Relaxed point defects in Gd2GeO5 (P21/c)

Each is one defect in a periodic cell, named by the atoms that it adds and removes. Nearby atoms may have rearranged, and its site needn't be the most stable one. Unless it was free, the lattice is the bulk crystal's, which may come from another functional.

One O vacancy (Gd32Ge16O79), relaxed in r2SCAN:
127
Lattice="7.5662 -7.0872 6.603 7.5662 7.0872 6.603 11.5995 0 26.4223" pbc="T T T"
O 2.097 0.572 2.169
O 4.355 -3.108 5.171
Gd 4.236 -0.972 6.311
Ge 4.747 2.917 6.368
O 3.863 1.458 6.544
O 6.482 2.615 6.563
O 6.539 -4.52 6.664
O 6.415 -0.841 7.035
Gd 7.443 0.849 8.176
Gd 6.82 4.423 8.333
Gd 6.872 -2.635 8.406
O 9.666 0.605 8.753
O 7.809 2.721 9.433
O 7.863 -4.386 9.489
O 7.742 -0.952 9.792
O 10.345 4.963 9.87
Ge 9.619 -0.797 10.027
O 5.653 0.962 9.962
Ge 9.44 6.399 10.041
Gd 10.001 2.508 10.18
Gd 10.041 -4.621 10.282
O 9.869 -6.701 11.35
O 9.82 0.46 11.338
O 11.732 -3.121 11.659
Gd 6.02 -0.896 11.652
O 8.745 2.994 12.046
O 8.774 -4.129 12.099
O 6.926 0.853 12.762
Gd 11.763 -0.922 12.904
Ge 12.371 2.898 13.066
O 9.467 -1.444 13.218
O 11.474 1.446 13.234
Ge 8.583 -2.901 13.393
Gd 9.124 0.975 13.458
O 13.974 -0.821 13.633
O 12.13 -2.953 14.27
O 12.18 4.116 14.364
O 9.029 3.119 14.645
Gd 14.962 0.894 14.744
O 11.035 -0.423 15.066
O 7.869 0.578 15.356
Gd 10.891 -2.572 16.187
Gd 10.915 4.505 16.223
Ge 11.484 -6.437 16.368
O 15.273 -0.975 16.42
Ge 11.479 0.659 16.36
O 10.593 2.114 16.537
O 10.597 -4.985 16.569
O 13.217 0.967 16.575
O 13.078 -2.706 16.92
O 13.11 4.361 16.966
O 11.282 -0.567 17.652
O 8.188 0.457 17.942
Gd 14.072 -4.43 18.017
Gd 14.093 2.642 18.059
Gd 13.525 -0.895 18.281
O 14.516 0.82 19.387
Gd 10.013 -0.946 19.51
Ge 10.605 2.89 19.68
O 12.323 -4.486 19.849
O 14.396 -2.567 19.757
O 17.035 -1.442 19.806
O 14.417 4.499 19.772
O 9.722 1.435 19.88
O 12.343 2.582 19.893
Ge 16.133 -2.89 19.956
Gd 16.71 0.939 20.139
O 12.216 -0.817 20.26
O 16.614 3.113 21.295
Gd 13.201 0.9 21.364
Gd 12.652 -2.643 21.574
Gd 12.664 4.444 21.612
O 18.577 -0.395 21.656
O 15.443 0.581 22
O 13.624 -4.369 22.663
O 13.651 2.716 22.74
O 16.161 -2.094 23.099
O 13.525 -0.971 23.079
O 16.136 4.996 23.085
O 11.444 0.952 23.182
Ge 15.26 -0.648 23.287
Ge 15.258 6.458 23.269
Gd 15.822 -4.503 23.391
Gd 15.842 2.596 23.464
O 18.875 -0.586 24.253
O 15.73 0.436 24.576
Gd 11.767 -0.901 24.895
O 17.707 -3.126 24.983
O 17.662 3.967 24.955
O 14.555 -4.114 25.269
O 14.611 2.935 25.434
O 12.764 0.81 25.993
Gd 17.621 -0.986 26.127
O 15.248 -1.431 26.346
Ge 18.154 2.901 26.25
O 17.271 1.447 26.481
Ge 14.375 -2.895 26.566
Gd 14.968 0.903 26.726
O 19.797 -0.844 26.861
O 17.964 4.129 27.542
O 17.983 -2.967 27.57
O 14.891 -3.945 27.86
Gd 20.761 0.901 27.931
O 14.818 3.443 28.112
O 16.784 -0.445 28.255
O 16.802 6.637 28.278
Gd 16.69 -2.617 29.435
Gd 16.727 4.498 29.413
Ge 17.279 0.621 29.548
Ge 17.275 -6.453 29.568
O 21.088 -0.952 29.681
O 16.386 2.075 29.723
O 16.385 -5.003 29.767
O 19.009 0.947 29.751
O 18.879 4.367 30.148
O 18.907 -2.731 30.175
O 17.079 -0.588 30.848
Gd 19.87 2.635 31.244
Gd 19.897 -4.44 31.289
Gd 19.325 -0.901 31.497
O 20.306 0.833 32.571
O 22.81 -1.393 32.922
O 20.204 -2.583 32.972
O 20.201 4.498 32.976
Ge 21.941 -2.838 33.228
Gd 22.5 0.985 33.311
O 24.649 -0.597 37.46
